Relaxed point defects in ZnC2O4 (P21/c)

Each is one defect in a periodic cell, named by the atoms that it adds and removes. Nearby atoms may have rearranged, and its site needn't be the most stable one. Unless it was free, the lattice is the bulk crystal's, which may come from another functional.

One O vacancy (C24O47Zn12, charge -1, atomic moments summing to 0.6 μB), loosely relaxed in r2SCAN:
83
Lattice="0 10.2353 0 -7.5971 5.1176 -5.3662 -0.7972 0 10.65" pbc="T T T"
O -7.569 6.453 -3.737
O -7.526 11.776 -3.667
O -5.33 6.588 -3.454
O -5.301 11.71 -3.419
C -6.525 7.025 -3.22
C -6.434 12.196 -3.182
Zn -3.951 7.762 -2.741
Zn -3.802 12.778 -2.678
C -6.799 8.147 -2.367
C -6.5 13.395 -2.214
O -7.637 13.873 -1.969
O -5.674 8.707 -1.872
O -5.409 3.579 -1.729
O -3.717 6.169 -0.951
O -3.77 11.211 -1.025
O -1.544 1.044 -0.771
O -6.821 11.25 -0.79
O -1.48 6.223 -0.75
O -6.789 6.165 -0.617
C -2.619 5.748 -0.494
C -2.678 10.805 -0.524
C -7.931 5.697 -0.417
Zn -5.392 9.939 -0.355
Zn -5.294 5.081 -0.014
Zn -0.027 0.052 0.076
C -2.751 9.609 0.445
C -2.661 4.548 0.472
C -8.024 14.685 0.478
O -3.793 4.055 0.718
O -3.891 9.123 0.664
O -1.563 4.146 0.946
O -6.955 9.127 0.868
O -1.668 9.177 0.937
O -6.939 14.229 0.948
O -5.246 6.616 1.746
O -5.105 11.804 1.766
O -3.017 6.604 1.961
O -2.857 11.839 2.02
C -4.16 7.074 2.198
C -4.021 12.267 2.229
Zn -1.543 7.743 2.611
Zn -6.781 12.769 2.631
Zn -6.859 7.632 2.7
Zn -1.259 2.738 2.853
C -4.236 8.313 3.113
C -4.135 3.248 3.159
O -5.376 8.793 3.333
O -5.292 3.702 3.371
O -3.147 8.761 3.578
O -3.065 3.717 3.657
O -6.792 6.153 4.33
O -6.74 11.356 4.34
O -1.457 6.158 4.379
O -1.416 1.054 4.491
O -4.576 6.249 4.63
O -4.511 11.392 4.618
C -5.707 5.744 4.844
C -0.373 5.688 4.831
C -5.652 10.909 4.814
Zn -8.37 10.277 5.278
Zn -3.032 10.263 5.326
Zn -3.077 5.177 5.371
C -5.744 9.658 5.701
C -5.779 4.516 5.777
C -0.445 4.47 5.787
O -6.871 9.145 5.854
O -1.576 9.101 6.047
O -6.908 14.235 5.967
O -1.593 4.032 6.061
O -4.66 9.222 6.203
O -4.69 4.093 6.272
O -2.972 6.616 7.009
O -2.989 11.742 7.041
O -0.766 1.448 7.316
O -0.741 6.589 7.288
C -1.903 1.937 7.529
C -1.892 7.056 7.503
C -2.002 8.264 8.448
C -1.972 3.161 8.461
O -3.112 3.634 8.699
O -3.164 8.719 8.661
O -0.882 3.606 8.924
O -0.929 8.715 8.934

One O vacancy (C24O47Zn12, charge -3, atomic moments summing to 0.6 μB), loosely relaxed in r2SCAN:
83
Lattice="0 10.2353 0 -7.5971 5.1176 -5.3662 -0.7972 0 10.65" pbc="T T T"
Zn -7.577 10.431 -5.176
O -7.557 6.421 -3.762
O -7.553 11.691 -3.585
O -5.322 6.589 -3.461
O -5.276 11.681 -3.431
C -6.528 7.003 -3.243
C -6.426 12.2 -3.118
Zn -3.977 7.807 -2.749
C -6.8 8.119 -2.383
C -6.503 13.338 -2.276
O -7.65 13.859 -1.962
O -5.695 8.705 -1.88
O -5.372 3.605 -1.8
O -3.725 6.158 -0.961
O -3.776 11.265 -1.011
O -1.548 1.093 -0.765
O -1.496 6.258 -0.71
O -6.777 6.123 -0.621
O -6.83 11.269 -0.637
C -2.629 5.757 -0.485
C -2.686 10.85 -0.526
C -7.921 5.653 -0.43
Zn -5.306 4.898 -0.259
Zn -5.436 9.956 -0.312
Zn -0.028 0.037 0.039
C -2.742 9.631 0.41
C -2.672 4.548 0.463
C -8.017 14.64 0.457
O -3.888 9.138 0.622
O -3.8 4.035 0.685
O -6.951 9.024 0.851
O -1.661 9.188 0.869
O -6.938 14.176 0.933
O -1.578 4.156 0.952
O -5.229 6.668 1.745
O -5.086 11.77 1.79
O -3.005 6.614 2.001
O -2.838 11.825 2.046
C -4.147 7.105 2.215
C -4.004 12.251 2.239
Zn -6.86 7.789 2.484
Zn -6.772 12.751 2.6
Zn -1.252 2.786 2.922
Zn -1.476 7.479 2.941
C -4.124 3.257 3.124
C -4.213 8.337 3.137
O -5.282 3.715 3.316
O -5.348 8.841 3.328
O -3.054 3.735 3.607
O -3.126 8.756 3.637
O -6.763 6.212 4.315
O -6.732 11.411 4.356
O -1.403 1.031 4.492
O -1.5 6.145 4.489
O -4.542 6.28 4.641
O -4.502 11.414 4.626
C -5.688 5.784 4.818
C -5.653 10.956 4.841
C -0.378 5.591 4.933
Zn -3.033 10.262 5.328
Zn -3.05 5.181 5.444
C -0.471 4.416 5.733
C -5.763 4.522 5.696
C -5.764 9.698 5.708
O -6.891 9.182 5.847
O -6.884 14.218 5.824
O -1.638 3.923 6.037
O -1.578 9.085 6.054
O -4.681 4.088 6.203
O -4.682 9.24 6.203
O -2.981 11.716 7.035
O -3.007 6.624 7.082
O -0.759 1.424 7.321
O -0.781 6.579 7.4
C -1.892 1.931 7.509
C -1.923 7.069 7.568
Zn -4.627 12.789 7.931
C -1.966 3.174 8.413
C -2.026 8.315 8.451
O -3.188 8.781 8.637
O -3.116 3.64 8.654
O -0.885 3.624 8.877
O -0.953 8.78 8.92

One interstitial Zn atom (C24O48Zn13, charge +2), loosely relaxed in r2SCAN:
85
Lattice="0 10.2353 0 -7.5971 5.1176 -5.3662 -0.7972 0 10.65" pbc="T T T"
Zn -7.528 10.657 -5.22
O -7.526 6.763 -3.559
O -7.516 11.783 -3.561
O -5.315 6.587 -3.258
O -5.292 11.657 -3.33
C -6.402 12.185 -3.088
C -6.413 7.119 -3.016
Zn -3.78 7.653 -2.583
C -6.466 13.419 -2.182
C -6.472 8.355 -2.11
O -7.602 13.915 -1.976
O -7.621 8.826 -1.896
O -5.364 3.616 -1.73
O -5.373 8.814 -1.692
O -3.691 6.167 -0.971
O -3.593 11.376 -0.908
O -6.798 6.176 -0.717
O -1.474 6.323 -0.745
O -6.829 11.404 -0.711
O -1.357 1.073 -0.61
C -7.923 5.669 -0.493
C -2.578 5.766 -0.523
C -2.555 10.889 -0.413
Zn -5.26 5.046 -0.04
Zn -5.297 10.363 -0.006
C -2.572 4.49 0.34
C -7.989 14.673 0.417
C -2.683 9.642 0.494
O -3.679 3.985 0.617
O -1.426 4.05 0.711
O -3.84 9.22 0.718
O -1.613 9.123 0.939
O -6.925 9.246 0.871
O -6.893 14.244 0.889
O -5.205 6.571 1.632
O -5.166 11.795 1.668
O -2.983 6.559 1.949
O -2.944 11.766 2.001
C -4.132 7.019 2.147
Zn -6.818 7.725 2.233
C -4.094 12.232 2.192
Zn -6.814 12.784 2.498
Zn -1.546 7.683 2.785
Zn -1.541 2.497 3.047
C -4.223 3.208 3.145
C -4.266 8.228 3.101
O -5.373 3.667 3.343
O -5.417 8.69 3.294
O -3.194 8.666 3.623
O -3.15 3.656 3.659
O -1.434 0.982 4.421
O -1.463 6.218 4.402
O -6.743 11.333 4.36
O -6.931 6.171 4.587
O -4.514 11.244 4.576
O -4.679 6.242 4.678
C -5.67 10.82 4.802
C -0.367 5.791 4.875
C -5.783 5.734 4.956
Zn -3.087 5.184 5.333
Zn -8.361 7.661 5.292
Zn -3.068 10.088 5.294
C -5.802 9.572 5.707
C -5.777 4.456 5.814
C -0.437 4.559 5.784
O -6.997 9.145 5.907
O -1.56 4.05 6.011
O -1.527 9.063 6.003
O -6.881 14.132 6.035
O -4.763 9.088 6.202
O -4.664 4.059 6.261
O -2.994 6.613 7.021
O -2.986 11.645 6.986
O -0.739 1.4 7.188
O -0.755 6.551 7.264
C -1.889 1.87 7.405
C -1.892 7.044 7.473
Zn -4.581 2.579 7.87
C -1.945 3.103 8.317
C -1.954 8.275 8.383
O -3.044 3.634 8.557
O -3.065 8.8 8.63
O -0.831 3.456 8.861
O -0.84 8.678 8.854
Zn -0.833 9.794 10.512

One interstitial Zn atom (C24O48Zn13, charge -2, atomic moments summing to 1.4 μB), loosely relaxed in r2SCAN:
85
Lattice="0 10.2353 0 -7.5971 5.1176 -5.3662 -0.7972 0 10.65" pbc="T T T"
O -7.513 11.763 -3.646
O -7.387 6.601 -3.532
O -5.292 11.65 -3.414
O -5.151 6.686 -3.23
C -6.418 12.189 -3.204
C -6.342 7.108 -3.061
Zn -3.759 12.467 -2.497
C -6.436 13.435 -2.305
C -6.484 8.376 -2.213
O -7.558 13.948 -2.066
O -7.641 8.807 -2.007
O -5.324 3.599 -1.837
O -5.412 8.911 -1.777
O -3.729 5.922 -0.911
O -3.727 11.22 -0.862
O -6.741 6.239 -0.705
O -6.803 11.422 -0.723
O -1.511 6.086 -0.589
O -1.508 1.077 -0.532
C -7.901 5.797 -0.515
C -2.626 10.779 -0.381
C -2.622 5.531 -0.307
Zn -5.381 10.21 0.068
Zn -5.313 5.127 0.211
C -2.694 4.344 0.512
C -2.717 9.515 0.467
O -3.868 9.04 0.667
O -3.863 3.867 0.774
O -7.026 9.245 0.844
O -1.63 9.066 0.928
O -6.966 14.291 0.851
O -1.585 3.859 0.977
O -5.264 6.613 1.724
O -5.256 11.648 1.692
O -3.044 6.543 2.048
O -3.031 11.576 1.994
C -4.176 7.053 2.221
C -4.165 12.093 2.161
Zn -1.49 2.514 2.563
Zn -1.514 7.733 2.611
Zn -6.938 12.772 2.586
Zn -6.931 7.62 2.707
C -4.25 3.125 3.01
C -4.255 8.322 3.08
O -5.381 3.63 3.186
O -5.405 8.809 3.272
O -3.155 3.559 3.501
O -3.168 8.788 3.522
O -1.372 1.146 4.342
O -6.843 6.254 4.301
O -1.43 6.294 4.306
O -6.807 11.298 4.277
O -4.575 6.302 4.51
O -4.579 11.398 4.547
C -5.729 5.773 4.796
C -0.363 5.85 4.832
C -5.712 10.892 4.751
Zn -3.099 5.095 4.91
Zn -8.355 15.232 5.048
Zn -3.009 10.482 5.373
C -5.781 4.641 5.652
C -0.496 4.604 5.715
C -5.762 9.683 5.68
C -0.436 9.659 5.725
O -1.646 4.123 5.841
O -6.866 9.143 5.918
O -1.585 9.184 5.868
O -6.898 14.309 5.965
O -4.635 4.22 6.201
O -4.65 9.304 6.167
O -3.036 11.683 7.035
O -3.128 6.711 7.13
O -0.766 1.467 7.206
O -0.851 6.578 7.29
C -1.915 1.985 7.51
C -1.965 7.155 7.603
Zn -4.585 8.127 7.81
Zn -4.255 5.209 7.861
C -2.003 3.122 8.325
C -1.973 8.313 8.427
O -3.188 3.646 8.611
O -3.086 8.924 8.709
O -0.899 3.648 8.832
O -0.833 8.774 8.885
Zn -0.83 4.89 10.428

One interstitial Zn atom (C24O48Zn13, charge -4), loosely relaxed in r2SCAN:
85
Lattice="0 10.2353 0 -7.5971 5.1176 -5.3662 -0.7972 0 10.65" pbc="T T T"
O -7.337 6.787 -3.562
O -7.496 11.739 -3.549
O -5.282 11.731 -3.229
O -5.109 6.919 -3.091
C -6.421 12.245 -3.099
C -6.341 7.381 -3.018
C -6.527 13.525 -2.282
C -6.549 8.549 -2.212
O -7.74 8.982 -2.003
O -7.687 13.966 -2.04
O -5.446 3.761 -1.806
Zn -4.009 7.777 -1.566
O -5.507 9.049 -1.577
O -3.685 11.292 -0.867
O -1.45 1.011 -0.712
O -3.799 6.106 -0.674
O -6.755 6.242 -0.635
O -6.895 11.475 -0.642
C -7.912 5.783 -0.504
O -1.535 6.253 -0.499
C -2.602 10.802 -0.456
C -2.627 5.616 -0.29
Zn -5.367 10.345 0.049
Zn -5.335 4.963 0.102
C -2.661 4.377 0.399
C -2.679 9.547 0.426
O -3.801 3.812 0.637
O -3.828 9.029 0.579
O -1.53 3.875 0.821
O -7.017 14.239 0.829
O -1.609 9.088 0.901
O -6.961 9.237 0.885
O -5.187 11.603 1.696
O -5.265 6.462 1.795
O -2.953 11.588 1.983
O -3.036 6.428 2.085
C -4.175 6.932 2.25
C -4.104 12.072 2.168
Zn -1.44 2.617 2.469
Zn -1.526 7.597 2.69
Zn -6.914 12.663 2.767
Zn -6.858 7.469 2.89
C -4.224 3.119 2.97
C -4.239 8.251 3.006
O -5.359 3.633 3.084
O -5.373 8.768 3.164
O -3.15 8.74 3.44
O -3.145 3.593 3.462
O -6.904 6.131 4.337
O -1.375 1.16 4.369
O -1.507 6.208 4.391
O -6.856 11.4 4.365
O -4.572 11.501 4.538
O -4.581 6.272 4.647
C -5.713 10.928 4.827
C -5.784 5.641 4.92
C -0.414 5.808 4.908
Zn -8.352 15.096 5.029
Zn -3.122 4.931 5.13
Zn -8.368 10.213 5.244
Zn -3.058 10.448 5.211
C -5.735 9.766 5.59
C -5.807 4.534 5.685
C -0.473 9.625 5.708
C -0.449 4.535 5.762
O -6.824 9.105 5.831
O -1.57 3.974 5.923
O -1.636 9.181 5.864
O -6.939 14.118 5.945
O -4.56 9.289 6.028
O -4.634 4.015 6.142
Zn -4.48 7.399 6.245
O -2.971 6.418 6.956
O -2.981 11.767 6.978
O -0.756 1.438 7.268
O -0.729 6.48 7.267
C -1.888 1.945 7.47
C -1.913 6.955 7.537
Zn -4.628 2.803 7.683
C -1.956 3.169 8.377
C -2.03 8.099 8.358
O -3.086 3.678 8.562
O -3.18 8.668 8.612
O -0.929 8.643 8.839
O -0.869 3.596 8.87

One interstitial Zn atom (C24O48Zn13, charge +1, atomic moments summing to 0.7 μB), loosely relaxed in r2SCAN:
85
Lattice="0 10.2353 0 -7.5971 5.1176 -5.3662 -0.7972 0 10.65" pbc="T T T"
Zn -7.537 10.638 -5.214
O -7.52 6.799 -3.591
O -7.518 11.803 -3.571
O -5.294 6.632 -3.317
O -5.298 11.673 -3.317
C -6.408 12.203 -3.085
C -6.401 7.166 -3.025
Zn -3.794 7.682 -2.628
C -6.472 13.433 -2.176
C -6.462 8.357 -2.138
O -7.609 13.929 -1.973
O -7.616 8.841 -1.898
O -5.375 3.626 -1.714
O -5.362 8.828 -1.688
O -3.698 6.173 -0.981
O -3.597 11.358 -0.899
O -1.479 6.312 -0.757
O -6.809 6.185 -0.674
O -6.82 11.412 -0.715
O -1.357 1.051 -0.611
C -7.934 5.673 -0.466
C -2.591 5.766 -0.53
C -7.955 10.912 -0.504
C -2.552 10.861 -0.405
Zn -5.283 10.328 -0.066
Zn -5.276 5.07 -0.031
C -2.592 4.51 0.359
C -8.024 9.672 0.389
C -8.002 14.668 0.429
C -2.677 9.63 0.491
O -3.703 4.005 0.63
O -3.833 9.203 0.724
O -1.455 4.085 0.757
O -1.602 9.104 0.936
O -6.92 9.247 0.862
O -6.908 14.232 0.898
O -5.21 6.573 1.644
O -5.158 11.781 1.671
O -2.989 6.565 1.954
O -2.935 11.766 2.003
C -4.139 7.025 2.155
Zn -6.847 7.724 2.243
C -4.088 12.225 2.191
Zn -6.804 12.753 2.516
Zn -1.556 7.703 2.778
Zn -1.51 2.502 3.031
C -4.218 3.202 3.138
C -4.272 8.237 3.103
O -5.369 3.66 3.339
O -5.426 8.693 3.289
O -3.147 3.654 3.649
O -3.203 8.682 3.623
O -1.438 0.984 4.425
O -1.453 6.228 4.395
O -6.754 11.349 4.359
O -6.904 6.133 4.538
O -4.523 11.263 4.567
O -4.656 6.22 4.665
C -5.677 10.829 4.803
C -5.765 5.71 4.937
Zn -3.083 5.162 5.336
Zn -8.358 7.661 5.287
Zn -3.073 10.157 5.364
C -5.803 9.599 5.699
C -5.766 4.454 5.823
O -6.995 9.168 5.907
O -1.549 4.04 5.966
O -1.542 9.055 6.006
O -6.878 14.143 6.049
O -4.755 9.107 6.192
O -4.659 4.049 6.275
O -2.985 6.6 7.008
O -2.995 11.634 6.984
O -0.741 1.383 7.19
O -0.749 6.531 7.263
C -1.894 1.868 7.434
C -1.886 7.027 7.467
Zn -4.561 2.542 7.923
C -1.954 3.057 8.322
C -1.95 8.256 8.377
O -3.061 3.592 8.614
O -3.06 8.786 8.612
O -0.833 3.422 8.887
O -0.839 8.655 8.86
Zn -0.819 9.805 10.505

One interstitial Zn atom (C24O48Zn13, charge -1, atomic moments summing to 0.7 μB), loosely relaxed in r2SCAN:
85
Lattice="0 10.2353 0 -7.5971 5.1176 -5.3662 -0.7972 0 10.65" pbc="T T T"
O -7.518 11.747 -3.677
O -7.399 6.608 -3.543
O -5.298 11.629 -3.45
O -5.17 6.686 -3.232
C -6.42 12.167 -3.23
C -6.36 7.11 -3.063
Zn -3.777 12.453 -2.538
C -6.429 13.409 -2.322
C -6.498 8.371 -2.195
O -7.55 13.917 -2.07
O -7.654 8.796 -1.977
O -5.313 3.573 -1.865
O -5.426 8.898 -1.757
O -3.742 5.946 -0.912
O -3.72 11.225 -0.904
O -6.737 6.221 -0.71
O -6.813 11.384 -0.726
O -1.502 1.084 -0.623
O -1.521 6.14 -0.587
C -7.89 5.761 -0.535
C -2.618 10.791 -0.426
C -2.622 5.564 -0.322
Zn -5.383 10.223 0.091
Zn -5.308 5.147 0.245
C -2.684 4.376 0.51
C -2.709 9.55 0.465
O -3.857 9.079 0.684
O -3.845 3.892 0.77
O -1.622 9.107 0.932
O -7.032 9.242 0.903
O -6.956 14.284 0.858
O -1.574 3.897 0.969
O -5.257 6.648 1.722
O -5.248 11.656 1.685
O -3.04 6.574 2.025
O -3.021 11.591 1.971
C -4.168 7.082 2.22
C -4.157 12.099 2.155
Zn -1.496 2.523 2.568
Zn -1.507 7.728 2.605
Zn -6.931 12.774 2.571
Zn -6.888 7.627 2.741
C -4.247 3.119 3.022
C -4.245 8.335 3.099
O -5.373 3.63 3.195
O -5.388 8.83 3.297
O -3.154 3.559 3.514
O -3.158 8.796 3.551
O -1.37 1.099 4.334
O -6.852 6.236 4.287
O -1.434 6.254 4.301
O -6.809 11.302 4.287
O -4.572 6.285 4.503
O -4.577 11.385 4.547
C -5.734 5.767 4.789
C -0.372 5.813 4.838
C -5.714 10.887 4.753
Zn -3.083 5.086 4.938
Zn -8.374 15.227 5.047
Zn -3.017 10.354 5.231
C -5.793 4.646 5.656
C -0.429 9.632 5.722
C -5.766 9.674 5.68
C -0.502 4.593 5.766
O -1.654 4.121 5.928
O -6.873 9.139 5.916
O -1.573 9.155 5.885
O -6.914 14.316 5.965
O -4.641 4.238 6.216
O -4.654 9.287 6.162
O -2.996 11.694 7.01
O -3.132 6.687 7.143
O -0.752 1.508 7.211
O -0.847 6.572 7.293
C -1.902 1.969 7.472
C -1.967 7.133 7.61
Zn -4.598 8.128 7.823
Zn -4.333 5.245 7.88
C -2.001 3.154 8.353
C -1.972 8.299 8.427
O -3.186 3.632 8.579
O -3.086 8.904 8.707
O -0.932 3.648 8.857
O -0.832 8.758 8.879
Zn -0.821 5.015 10.552

One interstitial Zn atom (C24O48Zn13, charge -3, atomic moments summing to 0.7 μB), loosely relaxed in r2SCAN:
85
Lattice="0 10.2353 0 -7.5971 5.1176 -5.3662 -0.7972 0 10.65" pbc="T T T"
O -7.337 6.704 -3.572
O -7.51 11.705 -3.55
O -5.281 11.706 -3.276
O -5.09 6.836 -3.136
C -6.428 12.188 -3.106
C -6.338 7.301 -3.013
C -6.529 8.434 -2.175
C -6.519 13.455 -2.246
O -7.713 8.909 -1.98
O -7.669 13.917 -2.029
O -5.435 3.686 -1.789
Zn -3.991 7.713 -1.581
O -5.482 8.962 -1.556
O -3.709 11.288 -0.885
O -1.472 1.039 -0.719
O -6.89 11.426 -0.66
O -3.796 6.075 -0.645
O -6.725 6.2 -0.602
C -7.891 5.763 -0.49
O -1.529 6.183 -0.523
C -2.621 10.818 -0.469
C -2.629 5.57 -0.264
Zn -5.367 10.314 0.044
Zn -5.323 4.929 0.14
C -2.667 4.352 0.441
C -2.68 9.564 0.425
O -3.824 9.048 0.602
O -3.815 3.785 0.677
O -7.027 14.209 0.839
O -1.535 3.839 0.853
O -1.602 9.11 0.893
O -6.97 9.214 0.917
O -5.198 11.657 1.689
O -5.273 6.494 1.821
O -2.969 11.615 2.001
O -3.047 6.445 2.107
C -4.113 12.119 2.162
C -4.177 6.965 2.25
Zn -1.409 2.581 2.471
Zn -1.525 7.592 2.682
Zn -6.913 12.721 2.702
Zn -6.878 7.556 2.789
C -4.226 3.159 2.994
C -4.238 8.291 3.008
O -5.363 3.675 3.125
O -5.373 8.796 3.18
O -3.143 8.765 3.431
O -3.149 3.613 3.501
O -6.863 6.138 4.309
O -6.84 11.471 4.339
O -1.346 1.153 4.376
O -1.499 6.172 4.384
O -4.554 11.568 4.535
O -4.601 6.28 4.695
C -5.702 11 4.779
C -5.78 5.665 4.868
C -0.407 5.763 4.895
Zn -3.095 4.945 5.141
Zn -8.388 10.188 5.245
Zn -3.034 10.49 5.169
C -5.728 9.814 5.536
C -5.812 4.524 5.703
C -0.479 9.604 5.71
C -0.454 4.51 5.784
O -6.815 9.168 5.774
O -1.649 9.173 5.838
O -1.581 3.969 5.963
O -4.555 9.344 5.957
O -6.942 14.192 5.957
O -4.679 4.054 6.183
Zn -4.482 7.492 6.304
O -2.968 6.477 6.927
O -2.989 11.764 6.97
O -0.772 1.424 7.274
O -0.737 6.523 7.251
C -1.901 1.938 7.473
C -1.908 7.021 7.493
Zn -4.626 2.746 7.754
C -2.033 8.156 8.335
C -1.97 3.167 8.377
O -3.097 3.683 8.556
O -3.197 8.692 8.602
O -0.931 8.698 8.823
O -0.882 3.595 8.864
Zn -0.8 10.012 10.39

One interstitial C atom (C25O48Zn12, charge +2), loosely relaxed in r2SCAN:
85
Lattice="0 10.2353 0 -7.5971 5.1176 -5.3662 -0.7972 0 10.65" pbc="T T T"
Zn -7.535 10.525 -5.25
O -7.61 6.623 -3.713
O -7.512 11.869 -3.633
O -5.363 6.618 -3.47
O -5.289 11.787 -3.399
C -6.523 6.962 -3.164
C -6.41 12.282 -3.144
Zn -3.779 12.773 -2.593
C -6.466 13.474 -2.167
C -6.627 7.883 -1.952
O -7.604 13.98 -1.943
O -5.375 3.623 -1.663
O -5.773 8.642 -1.588
O -3.679 6.148 -1.043
O -3.771 11.251 -0.961
O -1.441 6.295 -0.823
O -6.814 11.282 -0.799
O -1.537 1.041 -0.742
C -2.561 5.775 -0.596
O -6.42 6.125 -0.638
C -2.677 10.794 -0.512
C -7.574 5.816 -0.35
Zn -5.129 4.962 0.235
Zn -5.372 10.33 0.189
C -2.55 4.548 0.323
C -2.742 9.574 0.432
C -7.883 14.79 0.46
O -3.595 3.907 0.565
O -3.887 9.114 0.681
O -1.429 4.208 0.832
O -1.65 9.139 0.903
O -6.991 9.257 0.979
O -6.851 14.281 0.972
O -5.196 6.553 1.716
O -5.31 11.713 1.759
O -2.966 6.579 1.909
O -3.082 11.648 1.881
Zn -1.672 2.714 2.05
C -4.106 7.03 2.167
C -4.198 12.152 2.173
Zn -6.849 7.636 2.716
Zn -1.505 7.732 2.672
Zn -6.879 12.723 2.803
C -4.216 3.186 3.05
C -4.209 8.245 3.118
O -3.111 3.719 3.343
O -5.343 8.724 3.349
O -5.355 3.616 3.369
O -3.123 8.684 3.622
O -0.37 2.795 3.91
O -6.814 6.112 4.271
O -1.448 6.167 4.332
O -2.136 1.488 4.409
O -6.787 11.278 4.378
C -0.956 1.656 4.465
O -4.59 6.206 4.55
O -4.571 11.207 4.6
C -5.72 5.704 4.77
C -0.371 5.741 4.839
C -5.712 10.791 4.861
Zn -3.089 5.162 5.293
Zn -3.172 10.017 5.363
C -5.782 4.512 5.749
C -0.473 4.575 5.854
O -1.461 9.257 5.932
C -5.846 9.605 5.855
O -6.927 14.285 6.009
O -1.62 4.098 6.067
O -4.69 4.099 6.229
O -6.994 9.216 6.154
O -4.758 9.114 6.304
O -2.963 6.669 6.926
O -2.966 11.695 7.026
O -0.715 1.553 7.076
O -0.738 6.639 7.228
C -1.882 1.941 7.432
C -1.882 7.1 7.437
Zn -4.567 7.576 7.857
C -1.916 3.121 8.435
C -2.003 8.295 8.399
O -3.151 8.757 8.615
O -3.054 3.603 8.69
O -0.832 3.532 8.918
O -0.919 8.73 8.898
Zn -0.839 10.119 10.512

One interstitial C atom (C25O48Zn12, charge +4), loosely relaxed in r2SCAN:
85
Lattice="0 10.2353 0 -7.5971 5.1176 -5.3662 -0.7972 0 10.65" pbc="T T T"
O -7.517 11.853 -3.7
O -7.526 6.498 -3.628
O -5.314 6.765 -3.389
O -5.281 11.767 -3.417
C -6.503 7.091 -3.159
C -6.427 12.237 -3.183
Zn -4.036 7.987 -2.479
Zn -3.79 12.584 -2.397
C -6.727 8.308 -2.211
C -6.479 13.419 -2.188
O -7.595 13.957 -1.975
O -5.387 3.555 -1.662
O -5.709 8.829 -1.672
O -3.813 6.238 -1.044
O -1.56 6.212 -0.915
O -3.682 11.209 -0.914
O -1.435 0.967 -0.662
O -6.917 6.137 -0.658
C -2.715 5.776 -0.636
O -6.884 11.292 -0.602
C -2.585 10.75 -0.455
Zn -5.403 5.041 -0.061
Zn -0.015 10.044 0.147
Zn -5.318 10.315 0.058
C -2.755 4.595 0.339
C -2.727 9.523 0.432
O -3.841 4.06 0.636
O -3.872 9.04 0.599
O -1.64 4.303 0.921
O -7.73 9.123 0.911
O -1.647 9.071 0.938
O -6.98 14.194 1.016
O -5.254 6.634 1.627
O -5.343 11.682 1.686
O -3.125 11.498 1.907
O -3.034 6.561 2.004
C -4.201 7.075 2.134
C -4.225 12.048 2.163
Zn -6.895 7.733 2.555
Zn -1.564 7.92 2.641
Zn -6.845 12.805 2.697
Zn -1.565 1.958 2.846
Zn -1.99 4.94 2.776
C -4.288 8.353 3.009
C -4.201 3.05 3.078
O -5.427 8.877 3.144
O -0.329 3.555 3.325
O -5.261 3.628 3.379
O -3.031 3.419 3.454
O -3.219 8.769 3.535
O -1.412 6.298 4.077
O -6.047 6.384 4.249
O -6.772 11.317 4.306
O -1.539 0.877 4.506
O -4.547 11.3 4.622
C -0.483 5.861 4.825
C -5.702 10.86 4.826
C -0.419 0.488 4.98
C -5.236 5.874 4.969
O -3.887 6.089 5.011
Zn -3.137 10.2 5.525
C -0.912 4.806 5.834
C -5.846 9.671 5.811
C -0.48 9.507 5.921
O -2.293 4.615 6.036
C -5.535 4.851 6.003
O -6.996 9.23 6.038
O -6.592 4.25 6.111
O -1.625 9.024 6.139
C -3.334 5.486 6.179
O -4.774 9.218 6.336
O -4.412 4.65 6.699
O -3.119 6.56 7.093
O -2.984 11.683 7.136
O -0.844 6.488 7.307
O -0.745 1.414 7.358
C -1.89 1.88 7.603
C -1.925 6.994 7.57
C -2.016 8.227 8.489
C -1.961 3.093 8.558
O -3.132 8.762 8.675
O -3.107 3.528 8.838
O -0.869 3.576 8.978
O -0.914 8.604 8.992
Zn -0.807 5.191 10.496

One interstitial C atom (C25O48Zn12, charge -2), loosely relaxed in r2SCAN:
85
Lattice="0 10.2353 0 -7.5971 5.1176 -5.3662 -0.7972 0 10.65" pbc="T T T"
Zn -7.579 10.476 -5.088
O -7.577 6.713 -3.458
O -7.49 11.718 -3.522
C -6.299 12.352 -3.299
O -5.351 6.645 -3.184
O -5.256 11.544 -3.111
C -6.481 7.158 -3.015
C -6.458 13.465 -2.225
C -6.545 8.42 -2.145
O -7.61 13.93 -1.994
O -7.686 8.899 -1.929
O -5.389 3.677 -1.709
O -5.451 8.858 -1.685
O -3.703 6.166 -0.941
O -3.701 11.344 -0.883
O -1.472 1.114 -0.658
O -1.479 6.227 -0.691
O -6.831 6.257 -0.669
O -6.91 11.431 -0.633
C -2.614 5.734 -0.467
C -2.613 10.875 -0.44
Zn -5.318 5.091 -0.095
Zn -5.357 10.305 -0.092
Zn -0.017 10.222 0.067
C -2.696 9.619 0.43
C -8.022 14.733 0.426
C -2.686 4.515 0.47
O -3.842 9.137 0.615
O -3.82 4.019 0.686
O -7.031 9.227 0.872
O -1.61 9.163 0.889
O -6.933 14.29 0.89
O -1.599 4.099 0.967
O -5.199 6.716 1.653
O -5.244 11.695 1.67
O -2.983 6.577 1.952
O -3.012 11.654 1.959
C -4.108 7.114 2.146
C -4.159 12.132 2.152
Zn -6.813 7.901 2.55
Zn -6.897 12.757 2.639
Zn -1.556 2.609 2.697
Zn -1.436 7.536 2.767
C -4.249 3.139 3.043
C -4.133 8.392 3.014
O -5.205 9.027 3.101
O -5.373 3.648 3.204
O -3.167 3.579 3.553
O -3.036 8.744 3.56
O -6.618 7.028 4.293
O -6.764 11.224 4.284
O -1.458 1.075 4.429
O -1.535 6.217 4.417
O -4.562 6.233 4.618
O -4.544 11.325 4.608
C -5.856 6.104 4.743
C -5.684 10.83 4.808
C -0.367 0.634 4.898
C -0.447 5.797 4.9
Zn -3.057 10.175 5.248
Zn -3.337 4.942 5.337
C -6.524 5.011 5.337
C -0.535 4.546 5.777
C -5.781 9.645 5.787
C -5.974 3.925 5.921
O -1.668 4.035 5.97
O -1.561 9.117 6.003
O -6.923 9.211 6.056
O -6.908 13.171 6.097
O -4.722 3.69 6.246
O -4.686 9.162 6.217
O -3.052 6.563 7.069
O -2.902 11.639 7.076
O -0.676 1.525 7.245
O -0.813 6.531 7.289
C -1.832 1.936 7.502
C -1.957 7.009 7.51
Zn -4.626 7.736 7.92
Zn -4.536 12.655 7.938
C -1.95 3.194 8.406
C -2 8.259 8.4
O -3.128 8.774 8.633
O -3.119 3.586 8.682
O -0.894 3.747 8.793
O -0.906 8.693 8.838
